KBa2AsCl2 (P-6m2)

KBa2AsCl2 was derived from CsBa2AsCl2 (P-6m2; itself a randomly generated crystal) by replacing Cs by K.

The geometry is from PBE (VASP, 450 eV cutoff) under symmetry constraints. Single-point runs followed with G0W0@PBE (ABINIT) and MS2 (GPAW). Values from the machine-learned potential MACE-MPA-0 follow a separate relaxation.

Computing times, on virtual CPUs of a shared server
Method | k-points | One run
PBE (VASP) | 6×6×2 | not given
MS2 (GPAW) | 6×6×2 | 2.9 min on 2 CPUs
PBE0@PBE (GPAW) | 4×4×1 | 52 s on 2 CPUs
G0W0@PBE (ABINIT) | 3×3×1 | not given
MACE-MPA-0 | n/a | under 1 s on 1 CPU
One run is the wall time to compute the 6-atom cell from scratch, at fixed geometry with those k-points, plus any analysis of its bands, orbitals and charges, which differs between methods.

The G0W0@PBE gap is rough, as its k-mesh is coarse.

The crystal is hexagonal (P-6m2). Its primitive cell in extended XYZ format, in Å:
6
Lattice="2.2906 3.9675 0 2.2906 -3.9675 0 0 0 -12.1736" pbc="T T T"
Cl 2.291 1.322 -8.042
Cl 2.291 1.322 -4.132
As 0 0 0
K 2.291 -1.322 -6.087
Ba 2.291 -1.322 -10.299
Ba 2.291 -1.322 -1.875

K has 6 Cl at 3.29 Å.

At 0 K, PBE finds no imaginary vibration at the zone centre.

Property | Method and value
Band gap (eV) | PBE gives 1.07, G0W0@PBE gives 1.79, MS2 gives 1.36
Formation energy (eV/atom) | PBE gives −1.700, MACE-MPA-0 gives −1.756
Volume per atom (Å³) | PBE gives 36.88, MACE-MPA-0 gives 36.37
Bulk modulus (GPa) | PBE gives 21, MACE-MPA-0 gives 18
Harmonic-mean electron mass (m_e) | PBE gives 0.331, MS2 gives 0.391
Shear modulus (GPa) | PBE gives 9, MACE-MPA-0 gives 9

In PBE the gap is direct; the valence edge is mainly As p and Ba d; the conduction edge is mainly Cl s, Ba s and K s. The hybrid PBE0@PBE in the program GPAW disagrees on the band gap, giving 2.42 eV.